Relaxed structures from a DFT study of Mg on In's site next to a vacancy of In in In2O3 (Ia-3); on the In site with 6 O at a mean 2.18 Å and the In site with 6 O at a mean 2.19 Å

They can include metastable forms, forms that only their symmetry keeps from distorting, and reference structures, such as a clean host or a free molecule. Many lattices were held, and may come from another functional. Learned potentials proposed many of the starting structures, and made any amorphous part.

A supercell with the defect (62 In, 1 Mg and 96 O atoms, net moment 2 μB), relaxed in HSE06:
159
Lattice="0 -10.157 -10.157 0 -10.157 10.157 -10.157 0 10.157" pbc="T T T"
In -2.181 -10.166 -7.639
In -0.016 -7.618 -7.271
O -0.954 -11.577 -6.408
O -1.451 -8.828 -6.01
In -0.005 -15.231 -5.073
In -2.538 -12.342 -5.099
In -0.003 -10.158 -5.075
O -1.423 -13.885 -4.102
O -3.847 -8.8 -4.092
O -4.137 -11.556 -3.77
O -0.98 -6.515 -3.735
O -1.366 -11.117 -3.649
O -6.702 -9.821 -3.091
In -0.004 -12.694 -2.888
In -2.941 -10.142 -2.588
In -2.137 -5.02 -2.553
In -2.133 -15.29 -2.533
In -4.904 -12.874 -2.333
In -0.002 -7.62 -2.199
O -6.766 -10.549 -2.128
O -3.679 -14.324 -1.402
O -1.389 -9.191 -1.434
O -0.947 -3.648 -1.356
O -0.974 -13.802 -1.343
O -4.138 -8.755 -1.308
O -1.384 -16.595 -0.963
O -3.828 -11.521 -1.001
O -1.418 -6.419 -0.982
In -5.074 -15.239 0.018
In -2.537 -13.048 0.003
In -0.001 -10.162 -0.008
In -2.5 -7.939 0.021
In -0.005 -5.083 -0.009
In -2.519 -2.868 -0.016
In -7.707 -12.43 0.061
In -4.941 -10.123 0.159
O -1.464 -11.485 0.93
O -3.656 -16.582 0.988
O -6.444 -8.832 0.965
O -3.651 -6.414 0.971
O -1.4 -1.346 0.961
O -6.067 -11.58 1.212
O -4.122 -13.801 1.333
O -0.958 -8.741 1.331
O -4.092 -3.644 1.347
O -0.983 -18.909 1.369
O -1.354 -14.255 1.418
O -6.426 -6.057 1.421
O -1.337 -4.111 1.416
O -8.81 -11.163 1.487
O -3.673 -9.14 1.492
In 0 -12.696 2.194
In -5.08 -7.586 2.216
In -0.02 -2.543 2.213
In -2.875 -15.243 2.541
In -7.297 -10.141 2.53
In -2.87 -5.068 2.543
In -2.144 -10.157 2.58
In -5.07 -12.696 2.874
In -0.007 -7.616 2.872
In -5.064 -2.526 2.894
O -3.748 -11.126 3.631
O -6.418 -4.121 3.639
O -3.689 -0.984 3.622
O -4.122 -16.659 3.748
O -1.36 -16.221 3.668
O -6.416 -14.27 3.654
O -9.189 -13.804 3.742
O -0.974 -11.571 3.714
O -8.827 -9.182 3.662
O -6.059 -8.74 3.724
O -4.085 -6.512 3.738
O -1.337 -6.048 3.659
O -6.499 -11.512 4.048
O -3.649 -13.888 4.097
O -1.393 -8.811 4.123
O -8.742 -6.438 4.123
O -3.648 -3.748 4.112
Mg -4.934 -0.071 4.886
In -5.075 -5.111 5.047
In -7.617 -2.867 5.035
In -2.558 -17.453 5.082
In -5.072 -15.233 5.064
In -7.625 -13.042 5.065
In -2.506 -12.341 5.079
In -5.076 -10.159 5.069
In -7.626 -7.969 5.082
In -2.512 -7.285 5.098
In -10.152 -5.077 5.079
O -1.385 -13.874 6.04
O -8.731 -11.504 6.043
O -3.664 -8.816 6.043
O -6.484 -6.449 6.048
O -6.444 -16.727 6.1
O -6.052 -13.861 6.415
O -4.123 -11.592 6.404
O -9.188 -8.747 6.431
O -0.944 -6.511 6.433
O -6.028 -3.709 6.384
O -3.684 -16.137 6.483
O -8.803 -14.267 6.491
O -1.355 -11.105 6.502
O -6.422 -9.198 6.49
O -3.72 -6.048 6.504
O -8.785 -4.147 6.487
In -5.071 -7.614 7.273
In -4.921 -17.613 7.353
In -7.273 -15.236 7.629
In -7.959 -10.16 7.616
In -2.883 -10.154 7.617
In -7.277 -5.081 7.594
In -10.05 -17.848 7.951
In -5.072 -12.696 7.959
O -8.784 -16.167 8.74
O -3.721 -14.262 8.731
O -6.423 -11.12 8.736
O -1.353 -9.198 8.728
O -8.802 -6.05 8.742
O -6.015 -16.627 8.836
O -9.19 -11.571 8.802
O -4.124 -8.72 8.82
O -6.053 -6.442 8.816
O -9.146 -1.554 8.934
O -6.432 -3.562 9.12
O -6.486 -13.875 9.182
O -3.664 -11.495 9.183
O -8.741 -8.811 9.186
O -8.83 -18.864 9.359
In -10.101 -0.02 10.102
In -7.632 -17.425 10.178
In -10.151 -15.24 10.155
In -5.071 -15.201 10.179
In -7.619 -12.343 10.159
In -5.08 -10.152 10.164
In -2.512 -7.968 10.16
In -7.623 -7.28 10.173
O -8.738 -13.883 11.107
O -6.505 -8.808 11.179
O -8.737 -3.8 11.161
O -9.198 -16.623 11.535
O -6.05 -11.579 11.496
O -9.195 -6.515 11.488
O -8.822 -11.132 11.576
O -3.749 -9.18 11.584
O -6.417 -6.046 11.583
In -5.087 -7.647 12.398
In -7.978 -15.236 12.698
In -7.255 -10.193 12.746
In -7.964 -5.084 12.696
O -8.816 -9.165 13.739
O -9.198 -13.853 13.856
O -6.037 -8.772 14.031
O -8.731 -6.366 14.231
O -6.427 -11.494 14.282
In -7.661 -7.911 15.137
In -10.081 -10.128 15.299
O -8.841 -11.615 16.035
O -9.114 -8.591 16.451
In -10.059 -12.629 17.43
